Relaxed structures from a DFT study of Ag on Ga's site in GaN (P63mc)

They can include metastable forms and reference structures, such as a clean host or a free molecule. Learned potentials proposed many of the starting structures, and made any amorphous part.

A periodic cell (AgGa149N150, charge -1, net moment 1 μB), relaxed in HSEsol:
300
Lattice="15.8109 0 0 -7.9054 13.6926 0 0 0 15.4283" pbc="T T T"
Ga -0.004 1.824 0
Ga 3.151 1.837 0.002
Ga 9.495 1.837 0.002
Ga 12.65 1.824 0
Ga 1.585 4.55 0.001
Ga 11.061 4.55 0.002
Ga 4.756 10.044 0.001
Ga 7.89 10.044 0.002
Ga 6.323 12.783 0
N -0.003 1.825 1.941
N 3.155 1.83 1.944
N 6.323 1.828 1.938
N 9.491 1.83 1.944
N 12.649 1.825 1.941
N -1.583 4.562 1.94
N 1.58 4.558 1.944
N 4.741 4.564 1.939
N 7.905 4.564 1.94
N 11.066 4.558 1.944
N -3.169 7.292 1.942
N 0.003 7.292 1.941
N 3.162 7.302 1.938
N 6.323 7.304 1.939
N 9.484 7.302 1.938
N -4.758 10.043 1.942
N 1.591 10.043 1.941
N 4.748 10.044 1.944
N 7.898 10.044 1.944
N -6.328 12.781 1.94
N -3.172 12.791 1.942
N 0.006 12.79 1.942
N 3.163 12.781 1.94
N 6.323 12.782 1.941
N -1.584 10.044 2.116
Ga 1.579 0.913 2.571
Ga 4.739 0.918 2.569
Ga 7.907 0.918 2.569
Ga 11.067 0.913 2.571
Ga 14.228 0.913 2.572
Ga -0.002 3.651 2.571
Ga 3.161 3.652 2.573
Ga 6.323 3.651 2.567
Ga 9.485 3.652 2.574
Ga 12.648 3.651 2.571
Ga -1.583 6.392 2.567
Ga 1.582 6.386 2.568
Ga 4.741 6.39 2.567
Ga 7.904 6.39 2.567
Ga 11.063 6.385 2.568
Ga -3.189 9.114 2.571
Ga 0.023 9.115 2.569
Ga 3.166 9.129 2.568
Ga 6.323 9.128 2.573
Ga 9.479 9.129 2.568
Ga -4.743 11.866 2.567
Ga -1.583 11.897 2.571
Ga 1.578 11.866 2.567
Ga 4.742 11.868 2.571
Ga 7.904 11.868 2.571
N 1.579 0.914 4.512
N 4.741 0.917 4.511
N 7.905 0.917 4.511
N 11.067 0.914 4.511
N 14.228 0.913 4.512
N -0.001 3.65 4.511
N 3.162 3.652 4.513
N 6.323 3.653 4.509
N 9.484 3.652 4.513
N 12.647 3.65 4.511
N -1.583 6.389 4.511
N 1.582 6.387 4.511
N 4.743 6.39 4.509
N 7.903 6.39 4.509
N 11.063 6.387 4.511
N -3.174 9.123 4.52
N 0.008 9.123 4.519
N 3.165 9.128 4.511
N 6.323 9.127 4.513
N 9.481 9.128 4.511
N -4.746 11.868 4.512
N -1.583 11.88 4.521
N 1.581 11.868 4.511
N 4.743 11.868 4.511
N 7.903 11.868 4.512
Ga -0.002 1.826 5.143
Ga 3.16 1.827 5.142
Ga 6.323 1.827 5.141
Ga 9.486 1.827 5.142
Ga 12.647 1.826 5.143
Ga -1.583 4.564 5.14
Ga 1.58 4.564 5.142
Ga 4.743 4.565 5.142
Ga 7.903 4.565 5.142
Ga 11.066 4.564 5.142
Ga -3.165 7.3 5.143
Ga 0 7.3 5.142
Ga 3.162 7.302 5.14
Ga 6.323 7.302 5.142
Ga 9.484 7.302 5.14
Ga -4.749 10.042 5.143
Ga -1.583 10.042 5.125
Ga 1.583 10.042 5.143
Ga 4.742 10.042 5.142
Ga 7.903 10.042 5.142
Ga -6.326 12.78 5.141
Ga -3.166 12.784 5.143
Ga 0.001 12.783 5.143
Ga 3.161 12.78 5.141
Ga 6.323 12.78 5.143
N -0.002 1.826 7.082
N 3.16 1.826 7.081
N 6.323 1.828 7.08
N 9.486 1.826 7.081
N 12.648 1.826 7.082
N -1.583 4.562 7.079
N 1.58 4.563 7.081
N 4.742 4.565 7.082
N 7.903 4.565 7.082
N 11.066 4.563 7.081
N -3.165 7.301 7.082
N -0.001 7.301 7.081
N 3.162 7.302 7.079
N 6.323 7.302 7.082
N 9.484 7.302 7.079
N -4.747 10.042 7.082
N -1.583 10.042 7.071
N 1.582 10.042 7.081
N 4.743 10.042 7.081
N 7.903 10.042 7.081
N -6.328 12.781 7.079
N -3.165 12.782 7.082
N 0 12.782 7.082
N 3.163 12.781 7.079
N 6.323 12.78 7.082
Ga 1.58 0.913 7.714
Ga 4.742 0.914 7.713
Ga 7.904 0.914 7.713
Ga 11.066 0.913 7.714
Ga 14.228 0.913 7.715
Ga -0.002 3.652 7.714
Ga 3.161 3.652 7.714
Ga 6.323 3.651 7.716
Ga 9.485 3.652 7.714
Ga 12.647 3.652 7.714
Ga -1.583 6.389 7.71
Ga 1.581 6.39 7.712
Ga 4.742 6.39 7.715
Ga 7.904 6.39 7.716
Ga 11.065 6.39 7.713
Ga -3.161 9.13 7.711
Ga -0.004 9.13 7.711
Ga 3.161 9.128 7.712
Ga 6.323 9.129 7.714
Ga 9.484 9.128 7.713
Ga -4.746 11.868 7.711
Ga -1.583 11.864 7.711
Ga 1.581 11.868 7.71
Ga 4.742 11.867 7.714
Ga 7.904 11.867 7.714
N 4.742 0.916 9.648
N 7.904 0.916 9.648
N -1.583 6.386 9.643
N 1.583 6.389 9.648
N 11.063 6.389 9.648
N -3.162 9.129 9.649
N -0.003 9.129 9.649
N 3.164 9.127 9.648
N 9.483 9.127 9.648
N -4.748 11.869 9.644
N -1.582 11.866 9.649
N 1.583 11.869 9.644
N 1.579 0.913 9.652
N 11.067 0.913 9.652
N 14.228 0.913 9.653
N -0.001 3.651 9.651
N 3.161 3.652 9.652
N 6.323 3.652 9.654
N 9.485 3.652 9.652
N 12.647 3.651 9.652
N 4.742 6.39 9.654
N 7.904 6.39 9.654
N 6.323 9.128 9.651
N 4.742 11.867 9.652
N 7.904 11.867 9.652
Ga -0.001 1.826 10.286
Ga 3.161 1.826 10.286
Ga 6.323 1.824 10.289
Ga 9.485 1.826 10.286
Ga 12.647 1.826 10.286
Ga -1.582 4.565 10.287
Ga 1.58 4.565 10.286
Ga 4.742 4.564 10.287
Ga 7.904 4.564 10.287
Ga 11.066 4.565 10.286
Ga -3.163 7.301 10.28
Ga -0.002 7.3 10.279
Ga 3.159 7.304 10.289
Ga 6.323 7.303 10.287
Ga 9.487 7.304 10.289
Ga -4.746 10.043 10.28
Ga -1.582 10.041 10.302
Ga 1.581 10.043 10.279
Ga 4.741 10.041 10.286
Ga 7.905 10.041 10.286
Ga -6.325 12.779 10.287
Ga -3.166 12.78 10.28
Ga 0.001 12.78 10.28
Ga 3.16 12.779 10.287
Ga 6.323 12.779 10.286
N -0.002 1.825 12.224
N 3.158 1.827 12.221
N 6.323 1.825 12.226
N 9.488 1.828 12.221
N 12.648 1.825 12.224
N -1.582 4.56 12.223
N 1.58 4.561 12.221
N 4.742 4.564 12.225
N 7.904 4.564 12.225
N 11.066 4.561 12.221
N -3.163 7.289 12.206
N -0.001 7.288 12.205
N 3.16 7.303 12.225
N 6.323 7.303 12.225
N 9.486 7.303 12.226
N -4.756 10.048 12.206
N -1.582 10.041 12.241
N 1.592 10.049 12.205
N 4.745 10.043 12.221
N 7.901 10.043 12.221
N -6.329 12.782 12.224
N -3.175 12.787 12.207
N 0.011 12.787 12.206
N 3.165 12.782 12.223
N 6.323 12.781 12.224
Ga 1.58 0.913 12.857
Ga 4.739 0.91 12.864
Ga 7.907 0.91 12.863
Ga 11.066 0.913 12.857
Ga 14.229 0.913 12.856
Ga 6.323 3.65 12.86
Ga -0.001 3.652 12.857
Ga 3.16 3.651 12.858
Ga 9.486 3.651 12.858
Ga 12.647 3.652 12.857
Ga -1.582 6.392 12.855
Ga 1.576 6.389 12.863
Ga 4.74 6.391 12.859
Ga 7.906 6.391 12.86
Ga 11.07 6.389 12.863
Ga -3.182 9.117 12.864
Ga 0.018 9.117 12.862
Ga 3.16 9.132 12.863
Ga 6.323 9.13 12.858
Ga 9.486 9.132 12.863
Ga -4.742 11.866 12.856
Ga -1.582 11.888 12.864
Ga 1.578 11.866 12.855
Ga 4.742 11.866 12.857
Ga 7.904 11.866 12.857
N -3.376 9.005 14.737
N 0.212 9.005 14.734
N -1.582 12.112 14.738
N 1.574 0.915 14.797
N 11.072 0.915 14.797
N 14.229 0.913 14.795
N 4.718 0.954 14.797
N 7.929 0.954 14.797
N -0.002 3.645 14.797
N 12.648 3.645 14.797
N 3.162 3.652 14.795
N 6.323 3.656 14.797
N 9.484 3.652 14.795
N 1.603 6.348 14.797
N 11.043 6.348 14.797
N -1.582 6.379 14.794
N 4.746 6.388 14.797
N 7.9 6.388 14.797
N 3.209 9.129 14.797
N 6.323 9.128 14.795
N 9.438 9.129 14.797
N -4.753 11.872 14.795
N 1.589 11.872 14.794
N 4.747 11.871 14.797
N 7.899 11.871 14.797
Ga 6.323 1.823 15.42
Ga -1.582 4.563 15.425
Ga 4.741 4.564 15.425
Ga 7.905 4.564 15.425
Ga -3.182 7.283 15.421
Ga 0.017 7.284 15.42
Ga 3.158 7.304 15.419
Ga 6.323 7.304 15.425
Ga 9.488 7.304 15.42
Ga -4.77 10.035 15.421
Ag -1.583 10.042 15.422
Ga 1.605 10.035 15.42
Ga -6.326 12.78 15.425
Ga -3.171 12.805 15.422
Ga 0.007 12.806 15.422
Ga 3.162 12.78 15.425

A periodic cell (AgGa149N150, charge -2), relaxed in HSEsol:
300
Lattice="15.8109 0 0 -7.9054 13.6926 0 0 0 15.4283" pbc="T T T"
Ga 6.333 1.828 0.002
Ga 9.475 1.828 0.002
Ga 7.904 4.567 0
Ga -3.171 7.311 0.002
Ga 3.168 7.311 0.002
Ga 6.325 7.302 0
Ga 9.483 7.302 0
Ga -4.742 10.031 0.002
Ga 4.739 10.031 0.002
Ag -0.002 1.826 0.067
N 3.171 1.824 1.941
N 6.329 1.829 1.944
N 9.479 1.828 1.944
N 12.637 1.824 1.941
N -1.586 4.574 1.941
N 1.584 4.574 1.941
N 4.743 4.565 1.941
N 7.904 4.566 1.942
N 11.066 4.565 1.941
N -3.169 7.307 1.944
N -0.001 7.305 1.938
N 3.166 7.307 1.944
N 6.325 7.302 1.942
N 9.483 7.302 1.942
N -4.744 10.035 1.944
N -1.583 10.041 1.94
N 1.58 10.041 1.94
N 4.741 10.035 1.944
N 7.904 10.041 1.941
N -6.319 12.772 1.941
N -3.162 12.779 1.937
N -0.001 12.78 1.94
N 3.159 12.779 1.937
N 6.316 12.772 1.941
N -0.001 1.826 2.275
Ga 1.583 0.911 2.584
Ga 4.741 0.915 2.565
Ga 7.904 0.913 2.572
Ga 11.068 0.915 2.565
Ga 14.225 0.911 2.584
Ga 3.15 3.645 2.563
Ga 12.658 3.645 2.563
Ga -0.001 3.656 2.584
Ga 6.321 3.652 2.569
Ga 9.487 3.652 2.569
Ga -1.584 6.388 2.565
Ga 1.581 6.388 2.565
Ga 4.741 6.388 2.569
Ga 7.904 6.39 2.572
Ga 11.067 6.388 2.569
Ga -3.164 9.128 2.572
Ga -0.001 9.126 2.566
Ga 3.161 9.129 2.572
Ga 6.324 9.13 2.569
Ga 9.484 9.13 2.569
Ga -4.747 11.867 2.565
Ga -1.584 11.868 2.566
Ga 1.582 11.868 2.566
Ga 4.744 11.867 2.565
Ga 7.904 11.879 2.563
N 1.614 0.893 4.549
N 4.752 0.912 4.51
N 7.904 0.911 4.513
N 11.056 0.912 4.51
N 14.194 0.893 4.549
N -0.001 3.692 4.549
N 3.163 3.653 4.512
N 6.325 3.653 4.511
N 9.483 3.653 4.511
N 12.645 3.653 4.512
N -1.586 6.399 4.51
N 1.584 6.4 4.51
N 4.744 6.391 4.511
N 7.904 6.39 4.513
N 11.064 6.391 4.511
N -3.162 9.129 4.513
N -0.001 9.131 4.509
N 3.159 9.13 4.513
N 6.323 9.126 4.511
N 9.485 9.126 4.511
N -4.738 11.859 4.51
N -1.58 11.866 4.509
N 1.578 11.866 4.509
N 4.736 11.859 4.51
N 7.904 11.865 4.512
Ga -0.001 1.826 5.074
Ga 3.169 1.824 5.147
Ga 6.325 1.826 5.14
Ga 9.484 1.825 5.14
Ga 12.639 1.824 5.147
Ga -1.585 4.572 5.147
Ga 1.582 4.572 5.147
Ga 4.74 4.564 5.138
Ga 7.904 4.564 5.142
Ga 11.068 4.564 5.138
Ga -3.164 7.304 5.14
Ga -0.001 7.303 5.137
Ga 3.161 7.304 5.14
Ga 6.323 7.303 5.142
Ga 9.485 7.303 5.142
Ga -4.744 10.04 5.14
Ga -1.581 10.042 5.141
Ga 1.579 10.042 5.141
Ga 4.741 10.04 5.14
Ga 7.904 10.043 5.138
Ga -6.321 12.774 5.147
Ga -3.163 12.78 5.137
Ga -0.001 12.779 5.141
Ga 3.161 12.78 5.137
Ga 6.318 12.774 5.147
N -0.001 1.826 7.05
N 3.17 1.829 7.086
N 6.326 1.827 7.081
N 9.482 1.827 7.081
N 12.638 1.829 7.086
N -1.59 4.571 7.086
N 1.587 4.571 7.086
N 4.747 4.568 7.077
N 7.904 4.565 7.082
N 11.061 4.568 7.077
N -3.166 7.305 7.08
N -0.001 7.306 7.078
N 3.163 7.305 7.08
N 6.324 7.303 7.082
N 9.484 7.303 7.082
N -4.744 10.038 7.08
N -1.582 10.042 7.082
N 1.579 10.042 7.082
N 4.741 10.038 7.081
N 7.904 10.035 7.077
N -6.324 12.77 7.086
N -3.161 12.778 7.078
N -0.001 12.779 7.082
N 3.158 12.778 7.078
N 6.321 12.77 7.086
Ga 1.574 0.916 7.692
Ga 4.744 0.912 7.713
Ga 7.904 0.913 7.715
Ga 11.064 0.912 7.713
Ga 14.234 0.916 7.692
Ga -0.001 3.645 7.692
Ga 3.165 3.654 7.709
Ga 6.323 3.651 7.714
Ga 9.485 3.651 7.714
Ga 12.643 3.654 7.709
Ga -1.582 6.393 7.713
Ga 1.58 6.393 7.713
Ga 4.742 6.39 7.714
Ga 7.904 6.39 7.715
Ga 11.066 6.39 7.714
Ga -3.164 9.128 7.715
Ga -0.001 9.128 7.716
Ga 3.161 9.128 7.715
Ga 6.323 9.129 7.714
Ga 9.485 9.129 7.714
Ga -4.742 11.866 7.713
Ga -1.583 11.868 7.716
Ga 1.58 11.867 7.716
Ga 4.74 11.866 7.713
Ga 7.904 11.863 7.709
N 1.581 0.912 9.631
N 4.748 0.909 9.646
N 11.06 0.909 9.646
N 14.227 0.912 9.631
N -0.001 3.653 9.631
N 3.168 3.656 9.638
N 12.64 3.656 9.638
N -1.582 6.397 9.646
N 1.58 6.397 9.646
N -4.738 11.864 9.646
N 4.736 11.864 9.646
N 7.904 11.859 9.638
N 7.904 0.913 9.653
N 6.324 3.652 9.652
N 9.484 3.652 9.652
N 4.743 6.391 9.652
N 7.904 6.39 9.654
N 11.066 6.391 9.652
N -3.163 9.129 9.653
N -0.001 9.129 9.655
N 3.161 9.129 9.653
N 6.323 9.128 9.652
N 9.486 9.128 9.652
N -1.582 11.867 9.655
N 1.579 11.867 9.654
Ga -0.001 1.826 10.279
Ga 3.161 1.828 10.27
Ga 6.321 1.825 10.289
Ga 9.487 1.825 10.289
Ga 12.647 1.828 10.27
Ga -1.584 4.563 10.27
Ga 1.581 4.563 10.27
Ga 4.74 4.563 10.288
Ga 7.904 4.563 10.288
Ga 11.068 4.563 10.288
Ga -3.162 7.302 10.289
Ga -0.001 7.3 10.292
Ga 3.159 7.302 10.289
Ga 6.322 7.304 10.288
Ga 9.486 7.304 10.288
Ga -4.745 10.043 10.289
Ga -1.583 10.041 10.29
Ga 1.58 10.041 10.289
Ga 4.742 10.043 10.289
Ga 7.904 10.044 10.288
Ga -6.327 12.779 10.27
Ga -3.166 12.781 10.291
Ga -0.001 12.78 10.29
Ga 3.163 12.781 10.291
Ga 6.325 12.779 10.27
N -0.001 1.826 12.202
N 3.175 1.836 12.19
N 6.325 1.826 12.223
N 9.483 1.826 12.223
N 12.633 1.836 12.19
N -1.599 4.571 12.19
N 1.596 4.571 12.19
N 4.747 4.567 12.223
N 7.904 4.565 12.225
N 11.061 4.567 12.223
N -3.165 7.304 12.223
N -0.001 7.3 12.227
N 3.162 7.304 12.223
N 6.323 7.303 12.225
N 9.485 7.303 12.225
N -4.744 10.04 12.223
N -1.582 10.042 12.226
N 1.58 10.042 12.226
N 4.741 10.04 12.223
N 7.904 10.035 12.223
N -6.328 12.763 12.19
N -3.166 12.781 12.227
N -0.001 12.78 12.226
N 3.163 12.781 12.227
N 6.325 12.763 12.19
Ga 1.588 0.908 12.851
Ga 4.731 0.92 12.867
Ga 7.904 0.915 12.86
Ga 11.077 0.92 12.867
Ga 14.22 0.908 12.851
Ga 3.154 3.648 12.851
Ga 12.654 3.648 12.851
Ga -0.001 3.661 12.851
Ga 6.321 3.65 12.859
Ga 9.487 3.65 12.859
Ga -1.583 6.377 12.867
Ga 1.58 6.377 12.867
Ga 4.74 6.389 12.859
Ga 7.904 6.39 12.857
Ga 11.068 6.389 12.859
Ga -3.165 9.128 12.86
Ga -0.001 9.124 12.862
Ga 3.163 9.128 12.86
Ga 6.323 9.131 12.859
Ga 9.485 9.131 12.859
Ga -4.756 11.873 12.867
Ga -1.587 11.87 12.862
Ga 1.584 11.87 12.862
Ga 4.753 11.873 12.867
Ga 7.904 11.875 12.851
N 1.807 0.782 14.691
N 14.001 0.782 14.69
N -0.001 3.914 14.69
N 4.788 0.918 14.799
N 7.904 0.913 14.797
N 11.02 0.918 14.799
N 3.17 3.657 14.789
N 6.328 3.657 14.798
N 9.48 3.657 14.798
N 12.638 3.657 14.789
N -1.609 6.428 14.799
N 1.607 6.428 14.799
N 4.749 6.392 14.798
N 7.904 6.39 14.796
N 11.059 6.392 14.798
N -3.164 9.128 14.797
N -0.001 9.132 14.799
N 3.161 9.128 14.797
N 6.325 9.121 14.798
N 9.483 9.121 14.798
N -4.726 11.825 14.799
N 4.723 11.825 14.799
N -1.58 11.866 14.799
N 1.577 11.866 14.799
N 7.904 11.857 14.789
Ga 3.159 1.816 15.417
Ga 12.649 1.816 15.417
Ga -1.573 4.568 15.417
Ga 1.57 4.568 15.417
Ga 4.736 4.561 15.425
Ga 11.072 4.561 15.425
Ga -0.001 7.292 15.417
Ga -1.584 10.041 15.425
Ga 1.581 10.041 15.425
Ga 7.904 10.048 15.425
Ga -6.318 12.786 15.417
Ga -3.173 12.786 15.417
Ga -0.001 12.781 15.425
Ga 3.171 12.786 15.417
Ga 6.315 12.786 15.417
